Relaxed crystal structures

Be4MnSe5 (I-4), relaxed in r2SCAN:
{"group": "I-4", "cell": {"a": 8.367, "c": 5.327}, "sites": [["Be", "8g", 0.0992, 0.3055, 0.5019], ["Mn", "2a", 0, 0, 0], ["Se", "2c", 0, 0.5, 0.25], ["Se", "8g", 0.1095, 0.7848, 0.7234]]}

Rb2Mn3Se4 (Ibam), relaxed in r2SCAN:
{"group": "Ibam", "cell": {"a": 6.006, "b": 11.773, "c": 14.201}, "sites": [["Rb", "8j", 0.2645, 0.1221, 0], ["Mn", "4a", 0, 0, 0.25], ["Mn", "8g", 0, 0.2607, 0.25], ["Se", "16k", 0.2708, 0.3686, 0.1467]]}

MnSe (P4/nmm), relaxed in HSE06:
{"group": "P4/nmm", "origin": 1, "cell": {"a": 4.331, "c": 5.823}, "sites": [["Mn", "2a", 0, 0, 0], ["Se", "2c", 0, 0.5, 0.2372]]}

Mn2SeS (P4/nmm), relaxed in r2SCAN:
{"group": "P4/nmm", "origin": 1, "cell": {"a": 4.176, "c": 10.497}, "sites": [["Mn", "2a", 0, 0, 0], ["Mn", "2b", 0, 0, 0.5], ["Se", "2c", 0, 0.5, 0.135], ["S", "2c", 0, 0.5, 0.615]]}

Mn4GeSe2 (I4/mmm), relaxed in r2SCAN:
{"group": "I4/mmm", "cell": {"a": 4.215, "c": 17.112}, "sites": [["Ge", "2a", 0, 0, 0], ["Mn", "8g", 0, 0.5, 0.0877], ["Se", "4e", 0, 0, 0.3304]]}

Mn2Ge (Fm-3m), relaxed in r2SCAN:
{"group": "Fm-3m", "cell": {"a": 5.968}, "sites": [["Ge", "4a", 0, 0, 0], ["Mn", "8c", 0.25, 0.25, 0.25]]}

Mn4SiSe2 (I4/mmm), relaxed in r2SCAN:
{"group": "I4/mmm", "cell": {"a": 4.161, "c": 17.174}, "sites": [["Si", "2a", 0, 0, 0], ["Mn", "8g", 0, 0.5, 0.085], ["Se", "4e", 0, 0, 0.3318]]}

Mn5As2Se2 (P-4m2), relaxed in r2SCAN:
{"group": "P-4m2", "cell": {"a": 4.17, "c": 11.645}, "sites": [["Mn", "1a", 0, 0, 0], ["Mn", "2e", 0, 0, 0.2582], ["Mn", "2f", 0.5, 0.5, 0.2572], ["As", "2g", 0, 0.5, 0.1316], ["Se", "2g", 0, 0.5, 0.6204]]}

Mn5P2Se2 (P-4m2), relaxed in r2SCAN:
{"group": "P-4m2", "cell": {"a": 4.066, "c": 11.53}, "sites": [["Mn", "1a", 0, 0, 0], ["Mn", "2e", 0, 0, 0.248], ["Mn", "2f", 0.5, 0.5, 0.2469], ["P", "2g", 0, 0.5, 0.1294], ["Se", "2g", 0, 0.5, 0.6253]]}

Mn4P2Se (Pmmn), relaxed in r2SCAN:
{"group": "Pmmn", "origin": 1, "cell": {"a": 4.03, "b": 4.038, "c": 17.338}, "sites": [["Mn", "2a", 0, 0, -0.0001], ["Mn", "2a", 0, 0, 0.1648], ["Mn", "2a", 0, 0, 0.3306], ["Mn", "2a", 0, 0, 0.67], ["P", "2b", 0, 0.5, 0.0787], ["P", "2b", 0, 0.5, 0.7487], ["Se", "2b", 0, 0.5, 0.4158]]}

Mn3P2 (P42/nmc), relaxed in r2SCAN:
{"group": "P4_2/nmc", "origin": 1, "cell": {"a": 3.98, "c": 11.548}, "sites": [["Mn", "2a", 0, 0, 0], ["Mn", "4c", 0, 0, 0.2492], ["P", "4d", 0, 0.5, 0.1305]]}

BeMn2N2 (I4/mmm), relaxed in r2SCAN:
{"group": "I4/mmm", "cell": {"a": 3.767, "c": 9.708}, "sites": [["Be", "2a", 0, 0, 0], ["Mn", "4d", 0, 0.5, 0.25], ["N", "4e", 0, 0, 0.1577]]}

Mn5P2Se2 (Pccm), relaxed in r2SCAN:
{"group": "Pccm", "cell": {"a": 11.253, "b": 5.814, "c": 5.838}, "sites": [["Mn", "2e", 0, 0, 0.25], ["Mn", "4i", 0.2561, 0, 0.25], ["Mn", "4j", 0.2325, 0.5, 0.25], ["P", "4q", 0.128, 0.2291, 0], ["Se", "4q", 0.3721, 0.7316, 0]]}

Mn2BeP2 (Ibam), relaxed in r2SCAN:
{"group": "Ibam", "cell": {"a": 10.28, "b": 5.788, "c": 5.607}, "sites": [["Be", "4a", 0, 0, 0.25], ["Mn", "8f", 0.2751, 0, 0.25], ["P", "8j", 0.1219, 0.2088, 0]]}
